Relaxed surfaces of LiAgTiF6 (P-31c)

Miller indices refer to the conventional cell with roughly a = 5.3 Å, c = 10.4 Å. A slab's termination, or an adsorbate's site, needn't be the most stable one. Unless it was free, the lattice is the bulk crystal's, which may come from another functional.

A (0001) slab (8 Ag, 48 F, 8 Li and 8 Ti atoms), relaxed in r2SCAN+rVV10:
72
Lattice="5.1462 0 0 0 8.9134 0 0 0 34.8706" pbc="T T F"
Ag 0.055 8.747 7.873
F 1.307 6.238 8.637
F 2.129 0.187 8.671
F 3.992 7.047 8.662
F 4.256 1.669 8.867
F 1.785 2.792 8.881
F 4.451 4.428 8.852
Ti 5.04 5.884 9.765
Li 2.466 7.407 9.831
Ti 2.667 1.56 9.9
Li 0.113 3.001 9.891
F 0.736 7.296 10.759
F 3.239 0.046 10.866
F 1.109 1.593 10.935
F 0.692 4.622 10.897
F 3.528 6.078 10.874
F 3.571 2.728 11.017
Ag 2.577 4.492 12.398
Ag 5.139 8.876 12.383
F 4.504 4.365 13.846
F 4.285 1.685 13.86
F 1.565 2.84 13.851
F 1.648 6.184 13.851
F 4.091 7.273 13.858
F 1.922 8.843 13.861
Li 2.593 1.484 14.907
Ti 0.019 2.967 14.906
Li 5.126 5.942 14.917
Ti 2.554 7.43 14.921
F 0.921 1.718 15.974
F 3.624 2.82 15.966
F 0.651 4.381 15.964
F 3.44 6.152 15.969
F 1.012 7.296 15.977
F 3.218 8.828 15.978
Ag 5.145 0.028 17.437
Ag 2.575 4.428 17.433
F 1.922 0.075 18.906
F 4.095 1.637 18.905
F 1.652 2.738 18.897
F 4.501 4.542 18.893
F 1.561 6.075 18.894
F 4.28 7.219 18.902
Ti 0.019 5.94 19.949
Ti 2.554 1.489 19.965
Li 5.126 2.972 19.963
Li 2.593 7.428 19.954
F 3.215 0.092 21.025
F 1.009 1.616 21.019
F 3.434 2.772 21.01
F 0.652 4.528 21.01
F 3.628 6.097 21.012
F 0.925 7.187 21.019
Ag 2.58 4.494 22.488
Ag 5.142 8.878 22.472
F 4.148 1.728 23.854
F 1.464 2.863 23.935
F 4.48 4.41 24.005
F 4.191 7.292 23.996
F 1.881 8.749 23.973
F 1.837 6.075 24.111
Li 2.46 1.456 24.98
Ti 5.053 2.897 24.971
Li 0.107 5.963 25.039
Ti 2.679 7.486 25.105
F 3.269 0.029 26.019
F 0.788 1.665 25.989
F 3.464 2.788 26.003
F 0.444 4.269 26.199
F 3.727 6.323 26.208
F 1.266 7.132 26.234
Ag 2.518 4.623 26.997

A (10-10) slab (10 Ag, 60 F, 10 Li and 10 Ti atoms), relaxed in r2SCAN+rVV10 with the first 34 atoms held:
90
Lattice="5.1462 0 0 0 10.0853 0 0 0 38.4692" pbc="T T F"
F 1.925 6.506 14.858
F 3.221 8.622 14.858
Li 2.573 2.521 16.263
Ti 2.573 7.564 16.263
F 4.115 6.506 16.405
F 1.032 8.622 16.405
F 4.253 1.463 16.485
F 0.893 3.579 16.485
F 1.68 6.506 17.528
F 3.466 8.622 17.528
F 1.542 1.463 17.608
F 3.605 3.579 17.608
Ti 0 2.521 17.749
Li 0 7.564 17.749
Ag 2.573 0 19.235
F 4.498 1.463 19.155
F 0.648 3.579 19.155
Ag 2.573 5.043 19.235
F 4.498 6.506 19.314
F 0.648 8.622 19.314
Li 0 2.521 20.72
Ti 0 7.564 20.72
F 1.68 1.463 20.941
F 3.466 3.579 20.941
F 1.542 6.506 20.862
F 3.605 8.622 20.862
F 4.253 6.506 21.984
F 0.893 8.622 21.984
F 4.115 1.463 22.064
F 1.032 3.579 22.064
Ti 2.573 2.521 22.206
Li 2.573 7.564 22.206
F 1.925 1.463 23.611
F 3.221 3.579 23.611
F 4.182 1.554 7.561
Li 2.573 2.521 7.629
F 0.964 3.489 7.561
F 1.516 1.39 8.739
F 3.63 3.652 8.739
Ti 0 2.521 8.822
F 4.451 1.482 10.22
F 0.695 3.561 10.22
Ag 2.578 5.055 10.402
F 4.484 6.437 10.432
F 0.662 8.691 10.432
Ag 2.569 10.073 10.402
Ti 0 7.564 11.73
Li 0 2.521 11.825
F 1.561 6.514 11.895
F 3.585 8.614 11.895
F 1.654 1.48 12.046
F 3.493 3.563 12.046
F 4.097 1.442 13.149
F 1.049 3.601 13.149
F 4.267 6.542 13.068
F 0.879 8.586 13.068
Ti 2.573 2.521 13.314
Li 2.573 7.564 13.282
F 1.916 1.467 14.708
F 3.23 3.576 14.708
Ag 5.14 5.069 14.768
Ag 0.006 10.059 14.768
Ag 5.14 0.026 23.701
Ag 0.006 5.017 23.701
F 1.916 6.509 23.761
F 3.23 8.619 23.761
Li 2.573 2.521 25.188
Ti 2.573 7.564 25.155
F 4.097 6.484 25.321
F 1.049 8.643 25.321
F 4.267 1.499 25.401
F 0.879 3.544 25.401
F 1.654 6.523 26.423
F 3.493 8.605 26.423
F 1.561 1.472 26.574
F 3.585 3.571 26.574
Li 0 7.564 26.644
Ti 0 2.521 26.739
F 4.484 1.395 28.037
F 0.662 3.648 28.037
Ag 2.578 0.013 28.067
Ag 2.569 5.03 28.067
F 4.451 6.524 28.25
F 0.695 8.604 28.25
Ti 0 7.564 29.647
F 1.516 6.433 29.73
F 3.63 8.695 29.73
Li 2.573 7.564 30.84
F 4.182 6.596 30.908
F 0.964 8.532 30.908
